Relaxed structures: amorphous SiO2/HfO2 with an oxide layer of 75% Nd and 25% Ti

Each slab has the added oxide between SiO2 below and HfO2 above. Learned potentials melted, quenched and relaxed it. DFT then relaxed only its middle, for up to 12 steps.

A slab (Hf24Nd6O109Si24Ti2), relaxed in r2SCAN:
165
Lattice="10.5 0 0 0 10.5 0 0 0 29" pbc="T T F"
O 9.98 6.447 5.007
O 8.835 9.25 5.028
O 8.344 1.584 5.434
O 1.002 4.284 5.353
Si 9.176 7.733 5.646
O 8.813 4.104 5.749
O 4.013 0.08 5.809
O 3.7 4.014 5.771
Si 10.143 5.045 5.848
O 7.734 7.048 5.838
O 5.351 8.254 5.801
O 2.123 1.965 5.874
Si 8.335 0.041 5.957
O 6.27 3.27 6.019
Si 2.203 3.553 6.179
O 1.362 9.98 6.233
Si 7.845 2.907 6.27
O 6.756 10.362 6.296
O 5.545 5.747 6.389
Si 5.262 9.753 6.425
Si 2.582 0.539 6.461
Si 6.294 7.138 6.519
Si 5.084 4.227 6.587
O 10.095 8.07 6.942
O 9.394 0.018 7.212
Si 0.196 9.522 7.298
O 10.331 5.324 7.45
O 1.98 3.914 7.767
O 7.871 2.614 7.885
O 4.989 9.603 8.012
O 2.798 0.661 8.06
O 6.611 7.559 8.066
O 4.756 4.007 8.157
Si 0.583 4.335 8.497
O 10.26 2.956 8.669
O 0.914 9.46 8.746
Si 6.083 8.789 8.928
Si 8.849 2.355 9.157
O 7.384 9.669 9.234
Si 2.118 10.412 9.359
Si 4.658 4.278 9.748
O 9.114 0.907 9.804
O 0.763 5.198 9.848
O 5.584 5.523 10.215
O 2.982 9.301 10.169
O 5.355 8.258 10.266
Si 8.553 9.968 10.317
O 5.413 2.964 10.379
O 8.127 3.17 10.38
O 1.872 1.066 10.453
O 3.213 4.55 10.46
O 9.658 8.893 10.652
Si 1.705 4.737 11.114
Si 4.291 9.186 11.071
O 5.073 0.132 11.172
Si 6.78 3.06 11.229
O 7.698 6.618 11.399
O 1.139 3.288 11.54
Si 6.351 5.84 11.626
O 7.706 10.104 11.722
Si 1.938 1.901 11.862
Nd 9.76 7.19 12.049
Si 6.311 0.256 12.17
O 6.662 4.311 12.244
O 6.692 1.839 12.319
O 1.373 5.764 12.318
O 3.351 2.316 12.496
O 4.181 8.682 12.575
O 5.327 6.299 12.824
O 0.992 1.077 12.894
Ti 5.578 7.984 13.652
O 6.177 10.271 13.722
Nd 4.756 3.482 13.825
O 7.389 7.501 14.036
O 9.281 1.779 14.227
O 10.494 7.753 14.172
Si 0.349 1.308 14.357
Ti 7.53 1.196 14.468
O 9.091 5.42 14.524
O 6.829 2.765 14.83
Nd 0.98 5.677 14.812
O 1.069 2.572 15.123
Si 8.073 6.542 15.14
O 4.877 8 15.214
O 0.498 10.439 15.172
O 4.221 1.83 15.289
O 3.292 4.495 15.462
O 7.723 0.452 16.027
Hf 10.463 8.707 15.969
Hf 2.729 2.627 16.245
O 7.126 5.675 16.223
Nd 8.56 3.641 16.268
O 8.757 7.534 16.25
Nd 4.825 10.226 16.442
O 1.336 7.337 16.486
O 0.074 4.921 16.935
Nd 4.646 6.461 17.061
O 2.951 0.842 17.311
O 3.724 8.526 17.562
O 9.761 9.872 17.63
O 6.9 2.515 17.713
O 9.661 2.263 17.802
O 6.403 7.71 17.922
Hf 8.178 0.761 18.093
O 2.77 3.205 18.192
Hf 0.94 6.177 18.24
Hf 8.041 6.622 18.16
O 6.316 10.402 18.154
O 9.868 7.401 18.443
O 2.934 6.13 18.581
O 8.243 4.678 18.791
O 5.155 4.855 18.913
Hf 2.847 1.126 19.261
Hf 6.478 3.408 19.375
Hf 3.06 8.5 19.44
O 1.521 10.026 19.388
Hf 10.034 3.296 19.466
Hf 10.17 9.12 19.509
Hf 3.252 4.375 19.647
O 1.014 4.719 19.628
Hf 6.336 8.954 19.562
O 8.305 10.019 19.72
O 4.204 10.189 19.669
O 1.115 2.105 20.025
O 8.211 2.273 20.001
O 4.552 2.487 19.975
O 7.875 7.463 19.991
O 1.222 7.578 19.982
O 4.764 7.608 20.073
O 2.909 3.51 21.637
O 6.414 3.515 21.64
O 9.911 3.511 21.634
O 2.925 8.764 21.645
O 6.42 8.765 21.649
O 9.916 8.761 21.646
O 2.916 0.988 21.835
O 6.416 0.991 21.841
O 9.916 0.987 21.828
O 2.916 6.241 21.832
O 6.415 6.241 21.839
O 9.916 6.24 21.832
Hf 1.165 2.105 22.119
Hf 4.665 2.106 22.125
Hf 8.167 2.106 22.122
Hf 1.166 7.356 22.127
Hf 4.667 7.357 22.131
Hf 8.167 7.36 22.132
Hf 2.912 4.77 23.218
Hf 6.414 4.771 23.223
Hf 9.913 4.77 23.217
Hf 2.917 10.022 23.226
Hf 6.417 10.024 23.23
Hf 9.918 10.024 23.224
O 1.164 0.674 23.65
O 1.162 3.481 23.587
O 4.663 3.481 23.593
O 8.165 3.482 23.591
O 1.165 5.92 23.648
O 1.169 8.732 23.596
O 4.668 8.734 23.601
O 8.168 8.733 23.604
O 4.664 0.673 23.655
O 8.171 0.674 23.652
O 4.661 5.92 23.654
O 8.166 5.921 23.652

A slab (Hf24Nd6O109Si24Ti2), relaxed in r2SCAN:
165
Lattice="10.5 0 0 0 10.5 0 0 0 29" pbc="T T F"
O 6.786 10.088 5.106
O 1.712 0.873 5.235
O 9.535 0.22 5.311
O 4.285 0.281 5.299
O 4.627 8.132 5.365
O 4.343 5.45 5.613
O 7.779 2.079 5.665
O 3.583 2.873 5.658
O 2.183 6.984 5.681
Si 5.308 9.598 5.717
Si 8.001 0.454 5.844
Si 3.167 1.306 5.867
Si 0.483 0.132 6.046
O 9.868 6.897 5.99
Si 3.774 6.914 6.077
O 8.024 4.979 6.257
O 0.832 9.074 6.319
Si 4.42 4.039 6.441
Si 0.841 7.464 6.469
Si 7.532 3.424 6.589
O 5.934 3.531 6.648
Si 8.569 6.41 6.88
O 7.524 7.674 7.122
O 5.565 9.463 7.314
O 7.997 10.326 7.373
O 0.487 0.898 7.493
O 3.092 1.121 7.472
O 3.866 6.94 7.722
O 8.294 2.97 7.941
Si 7.041 9.083 7.875
O 3.903 4.361 7.955
O 1.005 6.893 7.993
Si 1.804 0.98 8.438
O 9.058 6.115 8.39
Si 3.947 5.738 8.828
O 5.538 5.906 9.14
Si 10.489 6.357 9.155
O 2.155 10.078 9.247
O 1.823 2.174 9.497
O 6.922 9.116 9.457
Si 8.031 3.211 9.566
O 0.447 5.042 9.992
O 6.96 2.125 10.098
O 9.478 2.978 10.226
O 7.548 4.7 10.199
O 10.391 7.57 10.204
O 3.199 5.703 10.256
Si 6.305 5.701 10.512
O 4.418 9.04 10.554
Si 2.933 9.761 10.632
Si 6.056 8.78 10.781
Si 2.4 2.249 11.009
Si 10.404 3.956 11.118
O 6.655 7.234 11.057
O 3.598 3.284 11.198
O 2.925 0.73 11.43
O 9.993 9.756 11.405
Si 0.376 8.386 11.515
O 1.993 8.787 11.544
Si 3.725 4.866 11.62
Ti 6.93 1.271 11.739
O 5.347 5.107 11.673
O 1.107 2.942 11.77
O 6.473 9.88 11.896
O 8.657 1.33 12.292
O 9.76 4.606 12.413
Si 9.517 0.039 12.745
O 0.01 7.615 12.844
O 6.087 2.197 12.899
O 2.99 5.243 12.977
Nd 8.571 6.5 13.083
O 0.31 0.399 13.643
O 6.4 7.58 13.676
O 8.516 9.69 13.757
O 3.08 1.946 14.192
Nd 1.064 2.96 14.327
Ti 6.574 9.197 14.255
Nd 2.637 10.191 14.337
O 5.011 10.216 14.482
Nd 5.154 2.256 14.953
O 9.22 6.145 15.095
Nd 3.128 6.104 15.163
O 9.604 2.405 15.39
O 7.274 3.959 15.52
O 2.381 8.272 15.746
O 4.724 4.598 15.78
Nd 9.53 10.397 15.811
O 1.369 0.885 15.929
O 1.687 4.538 15.901
O 7.214 8.797 15.908
O 7.366 1.322 15.991
Si 8.203 2.755 16.023
Si 9.569 6.792 16.475
O 10.297 8.25 16.5
Hf 6.119 4.785 17.063
O 5.49 6.741 17.383
O 5.631 2.735 17.535
O 10.495 5.873 17.463
O 8.248 6.743 17.515
O 3.005 2.973 17.713
O 8.26 2.965 17.671
Hf 1.72 8.393 17.683
O 3.027 10.001 17.703
Hf 1.861 1.252 17.804
O 2.678 6.457 17.763
Hf 6.791 8.318 17.837
O 5.71 10.092 17.786
O 8.265 10.019 17.876
Hf 1.601 4.572 18.002
Hf 6.899 1.184 18.16
O 0.479 2.707 18.206
O 0.476 10.315 18.215
O 5.336 4.786 19.017
Hf 4.324 2.992 19.246
Hf 4.204 6.543 19.183
O 0.167 7.993 19.206
Hf 9.439 6.364 19.299
Hf 4.295 9.977 19.298
Hf 9.403 3.187 19.352
O 5.4 8.208 19.443
Hf 9.508 9.684 19.371
O 5.492 1.281 19.64
O 0.212 4.779 19.611
O 2.877 8.281 19.645
O 2.892 1.217 19.719
O 8.396 1.276 19.722
O 2.916 4.692 19.711
O 8.145 4.756 19.734
O 8.109 8.151 19.709
O 4.063 2.982 21.399
O 9.314 2.978 21.395
O 4.064 6.48 21.397
O 9.313 6.476 21.395
O 4.063 9.979 21.398
O 9.312 9.976 21.396
O 1.535 2.978 21.594
O 6.786 2.977 21.592
O 1.535 6.479 21.592
O 6.784 6.477 21.591
O 1.535 9.979 21.593
O 6.784 9.977 21.591
Hf 2.647 1.229 21.882
Hf 7.897 1.227 21.878
Hf 2.648 4.73 21.881
Hf 7.899 4.727 21.878
Hf 2.649 8.229 21.88
Hf 7.897 8.228 21.878
Hf 0.06 2.977 22.981
Hf 5.312 2.978 22.983
Hf 0.06 6.477 22.981
Hf 5.311 6.477 22.981
Hf 0.062 9.976 22.982
Hf 5.312 9.977 22.982
O 1.206 1.227 23.405
O 4.014 1.231 23.356
O 6.456 1.227 23.404
O 9.263 1.23 23.353
O 1.205 4.728 23.403
O 4.014 4.734 23.357
O 6.456 4.726 23.403
O 9.264 4.729 23.354
O 1.206 8.228 23.405
O 4.014 8.23 23.357
O 6.457 8.227 23.401
O 9.264 8.228 23.353

A slab (Hf24Nd6O109Si24Ti2), relaxed in r2SCAN:
165
Lattice="10.5 0 0 0 10.5 0 0 0 29" pbc="T T F"
O 10.209 9.089 5.242
O 7.659 10.104 5.232
O 9.969 1.146 5.329
O 5.818 1.536 5.347
O 5.078 9.391 5.307
O 4.571 6.675 5.423
O 2.568 8.235 5.442
O 1.618 2.688 5.592
Si 6.171 0 5.808
O 4.926 4.071 5.794
O 2.42 5.132 5.833
Si 9.177 10.267 5.762
Si 4.148 8.184 5.896
O 7.561 3.459 5.981
Si 1.2 8.951 5.956
O 1.77 10.483 5.968
Si 0.911 1.338 6.098
Si 6.017 2.934 6.186
Si 4.015 5.354 6.211
Si 1.333 4.062 6.427
O 10.188 4.301 6.434
Si 8.727 3.839 7.071
O 0.701 8.116 7.26
O 6.209 0.022 7.438
O 9.097 10.41 7.402
O 4.386 8.223 7.519
O 0.667 1.459 7.698
O 5.759 2.565 7.757
O 4.184 5.686 7.82
O 1.819 3.884 7.949
O 8.077 5.046 7.932
O 8.884 2.545 8.044
Si 9.695 1.157 8.288
Si 5.887 1.155 8.548
Si 4.749 7.035 8.579
O 4.209 0.761 8.755
O 6.361 6.863 8.789
Si 0.97 7.788 8.795
O 1.567 6.294 9.014
Si 7.173 5.544 9.2
O 2.244 9.037 9.175
Si 1.905 4.715 9.308
Si 3.49 10.042 9.624
O 6.123 4.397 9.733
O 6.753 0.763 9.834
O 10.313 8.12 9.839
O 9.754 0.907 9.858
O 4.102 6.941 10.047
O 4.918 9.26 9.984
O 0.673 4.198 10.233
O 3.297 4.428 10.17
O 8.07 6.16 10.428
Si 4.85 3.966 10.658
Si 6.166 9.989 10.697
O 4.749 2.389 10.941
O 7.324 8.897 10.928
O 3.117 0.301 11.059
Si 7.836 7.408 11.431
Si 0.133 8.392 11.448
Si 9.966 0.823 11.47
O 0.324 9.963 11.72
Si 0.416 3.743 11.76
Si 4.211 1.169 11.909
O 0.462 2.082 11.963
Nd 3.145 6.249 11.986
O 1.348 7.553 11.971
O 5.543 0.151 12.068
O 5.071 4.698 12.086
O 9.398 4.117 12.235
O 9.234 7.873 12.153
O 8.622 0.755 12.303
O 6.832 7.089 12.63
O 1.605 4.317 12.697
O 3.739 1.712 13.359
O 7.122 3.263 13.587
Hf 6.292 5.363 13.623
Si 8.673 3.844 13.675
Nd 7.945 9.576 13.681
O 4.564 6.553 13.955
Nd 1.47 2.574 14.414
O 8.204 5.271 14.358
O 9.903 9.983 14.63
O 9.71 3.167 14.705
O 6.212 0.09 14.828
Nd 5.377 2.165 15.068
O 5.45 4.576 15.299
Ti 3.799 5.638 15.494
O 7.217 7.887 15.536
Nd 5.154 8.705 15.473
O 2.642 4.227 15.557
O 1.718 0.633 15.733
O 3.003 7.328 15.73
Ti 0.034 10.393 16.16
Nd 8.1 4.257 16.707
O 9.609 1.377 16.952
O 4.023 2.207 17.13
O 6.766 2.165 17.225
O 9.265 6.157 17.178
O 3.986 5.701 17.349
O 3.793 9.408 17.32
O 9.106 9.37 17.29
O 6.629 5.916 17.411
O 1.181 9.28 17.413
O 1.456 2.431 17.528
Hf 7.832 7.574 17.501
O 6.486 9.419 17.515
O 1.445 5.819 17.608
Hf 2.653 0.651 17.7
Hf 2.554 7.603 17.703
Hf 7.86 0.498 17.814
Hf 2.586 4.084 17.818
O 9.415 3.932 18.591
Hf 10.486 2.263 18.94
Hf 5.348 2.361 18.888
Hf 10.377 5.813 18.885
Hf 5.377 5.765 18.96
Hf 10.368 9.236 19.049
Hf 5.144 9.333 19.014
O 4.066 3.984 19.146
O 4.057 7.556 19.056
O 4.098 0.642 19.169
O 9.247 7.588 19.199
O 1.359 0.552 19.337
O 9.245 0.571 19.316
O 6.601 0.635 19.428
O 6.556 4.045 19.39
O 1.293 7.641 19.408
O 6.569 7.588 19.375
O 1.296 4.063 19.457
O 0.177 2.326 21.07
O 5.428 2.328 21.074
O 0.182 5.829 21.072
O 5.431 5.826 21.073
O 0.18 9.33 21.073
O 5.431 9.329 21.074
O 2.706 2.328 21.272
O 7.956 2.326 21.269
O 2.709 5.826 21.27
O 7.959 5.827 21.267
O 2.708 9.328 21.27
O 7.957 9.327 21.277
Hf 1.595 0.576 21.555
Hf 6.845 0.577 21.559
Hf 1.595 4.077 21.557
Hf 6.844 4.077 21.556
Hf 1.597 7.577 21.556
Hf 6.846 7.576 21.558
Hf 4.18 2.327 22.661
Hf 9.432 2.326 22.657
Hf 4.183 5.825 22.66
Hf 9.431 5.826 22.658
Hf 4.182 9.327 22.659
Hf 9.435 9.326 22.661
O 0.23 0.578 23.03
O 5.479 0.579 23.032
O 0.227 4.076 23.027
O 5.478 4.076 23.03
O 0.229 7.578 23.029
O 5.479 7.575 23.03
O 3.037 0.577 23.083
O 8.289 0.579 23.085
O 3.036 4.077 23.085
O 8.287 4.077 23.08
O 3.038 7.578 23.082
O 8.288 7.574 23.084

A slab (Hf24Nd6O109Si24Ti2), relaxed in r2SCAN:
165
Lattice="10.5 0 0 0 10.5 0 0 0 30" pbc="T T F"
O 7.376 3.233 5.326
O 6.539 0.26 5.734
Si 7.037 1.801 6.111
O 9.09 5.178 6.226
O 6.461 5.6 6.28
Si 7.638 4.477 6.367
O 8.537 1.467 6.639
O 4.227 7.091 6.74
O 10.352 9.984 6.696
O 6.605 8.215 6.799
O 0.634 2.072 6.92
O 5.668 2.308 6.851
O 10.481 7.232 6.955
Si 6.073 9.755 6.951
Si 5.798 6.813 7.109
O 4.453 9.65 7.088
Si 9.944 0.983 7.226
O 2.06 8.692 7.221
O 3.15 3.108 7.316
O 0.946 4.693 7.328
Si 10.15 5.696 7.352
Si 0.469 8.68 7.472
Si 3.575 8.362 7.558
Si 1.544 3.213 7.657
O 7.687 3.846 7.865
Si 4.573 2.698 7.977
O 6.627 10.364 8.367
O 5.784 6.479 8.717
O 9.738 0.863 8.826
O 9.519 5.755 8.845
O 4.537 1.378 8.933
O 5.279 3.87 8.892
O 3.736 7.984 9.147
O 0.088 8.867 9.054
O 1.504 2.949 9.245
Si 6.876 3.673 9.25
Si 5.978 0.838 9.498
O 6.991 2.117 9.727
Si 0.058 10.34 9.794
Si 4.858 7.065 9.862
O 1.577 0.454 10.024
O 7.553 4.725 10.229
Si 8.719 5.823 10.236
Si 1.995 2.031 10.533
O 8.008 7.233 10.656
O 4.322 5.919 10.824
O 5.614 8.143 10.84
O 5.587 0.271 10.973
O 3.459 2.308 11.025
O 9.785 10.088 11.173
O 9.724 5.502 11.42
Si 6.902 7.642 11.761
O 5.885 3.956 11.934
O 1.146 2.05 12.009
Nd 3.776 9.454 12.014
Si 5.119 5.3 12.137
Nd 5.217 2.046 12.64
O 1.345 5.708 12.614
O 6.225 6.432 12.607
O 10.34 7.89 12.573
Si 10.298 9.509 12.609
Si 10.326 6.272 12.697
O 1.396 9.993 12.707
O 7.433 8.779 12.751
Si 1.76 1.057 13.151
O 3.892 5.074 13.183
O 3.176 7.604 13.207
O 3.354 0.85 13.26
Si 2.651 6.097 13.458
O 6.864 0.736 13.789
O 9.615 10.27 13.808
O 9.467 5.867 13.992
O 5.197 9.17 14.01
Si 6.741 9.64 13.974
O 1.292 1.504 14.662
O 2.336 5.998 15.027
O 7.782 3.303 15.118
Nd 8.688 1.219 15.223
O 4.705 3.163 15.295
O 7.57 9.372 15.388
Nd 3.734 7.956 15.543
Hf 8.879 4.964 15.615
O 2.27 9.646 15.719
Si 1.591 0.547 16.027
Nd 2.301 3.917 16.121
O 10.485 4.016 16.086
Ti 6.138 3.41 16.234
O 6.747 5.24 16.207
O 0.039 0.517 16.647
O 8.946 6.666 16.893
O 2.508 1.487 17.001
O 6.81 1.723 17.039
O 3.784 6.289 17.127
Hf 7.987 8.443 17.092
O 6.145 7.804 17.362
O 5.484 3.961 18.061
Hf 6.5 5.864 18.109
O 7.986 10.104 18.339
O 1.996 4.274 18.363
O 9.74 8.608 18.428
O 8.342 4.759 18.529
O 5.001 0.112 18.565
Hf 10.214 0.354 18.647
O 1.16 6.847 18.648
O 1.591 9.8 18.601
Ti 6.678 0.972 18.673
Hf 3.048 0.736 18.95
Hf 3.007 6.01 18.854
Hf 9.754 6.347 18.887
O 8.905 1.843 19.106
O 7.712 7.249 19.27
O 1.097 1.661 19.424
O 5.038 6.076 19.477
O 6.513 2.308 19.949
O 3.532 2.411 19.912
Nd 5.042 8.566 19.944
Hf 1.623 3.411 20.128
Hf 8.371 3.472 20.093
Hf 5.053 3.84 20.093
Hf 1.309 8.478 20.11
O 3.026 7.531 20.195
Hf 8.533 8.825 20.22
O 10.264 4.485 20.378
O 3.176 4.765 20.639
O 10.062 7.367 20.612
O 6.846 9.913 20.632
O 10.19 10.043 20.597
O 3.182 10.068 20.612
O 6.815 4.715 20.677
O 1.496 3.555 22.278
O 4.99 3.555 22.277
O 8.493 3.56 22.272
O 1.49 8.806 22.275
O 4.999 8.807 22.273
O 8.489 8.808 22.275
O 1.492 0.831 22.475
O 4.995 0.831 22.468
O 8.493 0.836 22.459
O 1.495 6.08 22.47
O 4.993 6.083 22.466
O 8.492 6.083 22.468
Hf 3.243 4.966 22.762
Hf 6.742 4.967 22.758
Hf 10.242 4.969 22.758
Hf 3.242 10.218 22.758
Hf 6.745 10.216 22.757
Hf 10.24 10.218 22.759
Hf 1.492 2.304 23.862
Hf 4.995 2.3 23.86
Hf 8.492 2.302 23.854
Hf 1.493 7.552 23.858
Hf 4.994 7.552 23.858
Hf 8.492 7.553 23.859
O 3.242 3.594 24.236
O 6.741 3.593 24.228
O 10.241 3.596 24.229
O 3.243 8.845 24.227
O 6.742 8.844 24.233
O 10.237 8.845 24.23
O 3.244 1.153 24.285
O 6.747 1.151 24.282
O 10.238 1.154 24.285
O 3.244 6.404 24.286
O 6.741 6.402 24.285
O 10.242 6.404 24.284

A slab (Hf24Nd6O109Si24Ti2), relaxed in r2SCAN:
165
Lattice="10.5 0 0 0 10.5 0 0 0 29" pbc="T T F"
O 6.931 1.698 5.024
O 7.755 9.486 5.248
O 6.355 4.455 5.253
O 8.863 3.273 5.373
O 6.727 7.056 5.523
O 9.401 7.14 5.611
Si 7.271 3.165 5.668
Si 6.895 0.259 5.825
O 5.298 10.439 5.828
O 0.881 2.665 5.861
O 4.234 6.1 5.938
Si 8.002 7.991 5.91
Si 5.842 5.8 6.069
O 1.516 6.285 6.077
O 3.029 1.208 6.446
Si 10.006 3.238 6.51
O 3.01 3.944 6.468
Si 10.464 6.344 6.617
Si 2.876 5.554 6.662
Si 2.219 2.569 6.78
Si 4.367 0.51 7.031
O 10.113 4.796 6.956
O 7.133 3.147 7.281
O 7.339 0.576 7.384
O 8.03 8.326 7.494
O 6.109 5.636 7.656
O 9.803 2.257 7.829
O 5.075 1.674 7.934
O 10.271 7.116 8.041
O 4.183 9.731 7.993
Si 6.678 1.872 8.151
O 2.779 5.827 8.261
O 1.797 2.549 8.36
Si 8.895 7.682 8.699
Si 0.368 2.71 9.066
Si 6.25 6.417 9.077
O 5.622 7.912 9.126
O 7.869 6.58 9.421
Si 4.577 9.102 9.422
O 0.546 4.323 9.485
Si 1.965 5.195 9.552
O 7.26 1.874 9.661
O 9.186 8.876 9.729
O 3.045 4.178 10.195
O 5.421 5.556 10.16
O 0.269 1.722 10.317
O 3.316 8.666 10.39
O 1.789 6.501 10.463
O 4.99 10.291 10.527
O 5.28 2.969 10.688
Si 4.52 4.362 10.777
Si 6.852 2.676 11.026
O 7.696 3.991 11.275
Si 9.394 8.86 11.335
Si 3.643 9.912 11.446
O 2.382 0.437 11.451
Si 0.801 0.884 11.625
O 10.154 7.417 11.576
O 10.378 10.052 11.753
Si 1.146 6.795 11.909
O 8.072 8.715 12.204
O 4.241 4.639 12.357
Nd 8.59 5.732 12.411
O 6.827 1.819 12.45
O 0.822 5.426 12.618
O 1.889 7.875 12.848
O 0.594 1.73 12.945
O 4.087 9.524 12.979
O 6.253 6.297 13.129
Si 5.221 5.142 13.524
Nd 1.487 3.579 13.848
O 9.483 4.174 13.804
Si 6.6 2.263 13.996
Nd 6.635 8.585 13.96
O 6.164 3.877 14.15
Ti 2.648 8.923 14.139
O 8.567 6.813 14.527
O 4.231 5.558 14.714
O 1.577 10.126 14.748
O 5.602 1.296 14.773
O 8.04 2.169 14.818
Si 9.137 3.355 15.102
O 3.094 2.693 15.184
Nd 9.948 0.235 15.491
O 3.152 7.821 15.499
O 10.496 2.604 15.591
O 1.25 5.489 15.58
O 7.929 9.622 15.694
Hf 9.813 6.364 15.942
O 6.21 7.63 15.918
Ti 2.929 6.09 16.007
Hf 4.14 1.45 16.191
O 8.753 4.407 16.292
O 10.443 8.296 16.271
Nd 6.445 5.434 16.392
O 4.089 10.009 16.582
O 4.006 5.114 17.133
Hf 7.347 8.603 17.318
O 8.223 6.774 17.479
O 9.587 1.125 17.662
O 5.301 2.153 17.76
O 2.669 1.942 17.871
Nd 0.154 3.263 17.948
O 0.067 6.176 17.928
O 2.469 7.174 17.88
Hf 3.818 8.785 18.09
Hf 0.53 8.228 18.159
O 5.593 7.836 18.269
O 6.09 4.786 18.537
Hf 3.994 3.662 18.561
O 1.857 9.678 18.571
O 7.066 10.243 18.626
O 2.01 4.273 18.838
O 9.374 9.089 18.857
O 9.221 4.269 19.343
Hf 9.025 0.534 19.431
Hf 2.378 0.882 19.537
Hf 5.791 1.033 19.463
Hf 9.168 6.119 19.487
O 4.2 10.214 19.451
Hf 2.315 6.037 19.661
Hf 5.618 6.316 19.668
O 0.458 1.613 19.913
O 7.538 1.832 20.081
O 4.011 2.172 20.111
O 4.045 4.971 20.055
O 7.458 7.063 20.122
O 0.535 7.165 20.091
O 3.837 7.444 20.076
O 2.234 0.808 21.74
O 5.737 0.809 21.739
O 9.232 0.803 21.737
O 2.228 6.057 21.738
O 5.735 6.06 21.735
O 9.238 6.052 21.736
O 2.235 3.334 21.928
O 5.734 3.335 21.926
O 9.234 3.329 21.932
O 2.235 8.584 21.929
O 5.734 8.585 21.927
O 9.236 8.58 21.929
Hf 0.485 2.215 22.221
Hf 3.984 2.218 22.221
Hf 7.483 2.216 22.222
Hf 0.484 7.463 22.222
Hf 3.983 7.469 22.218
Hf 7.483 7.467 22.216
Hf 2.234 4.801 23.32
Hf 5.734 4.802 23.317
Hf 9.234 4.8 23.32
Hf 9.234 10.049 23.32
Hf 2.235 10.051 23.321
Hf 5.735 10.052 23.32
O 0.482 0.841 23.692
O 3.984 0.843 23.692
O 7.485 0.842 23.696
O 0.485 3.65 23.747
O 3.985 3.652 23.746
O 7.481 3.653 23.747
O 0.481 6.091 23.697
O 3.982 6.093 23.688
O 7.484 6.094 23.688
O 0.485 8.9 23.748
O 3.985 8.901 23.748
O 7.483 8.901 23.743
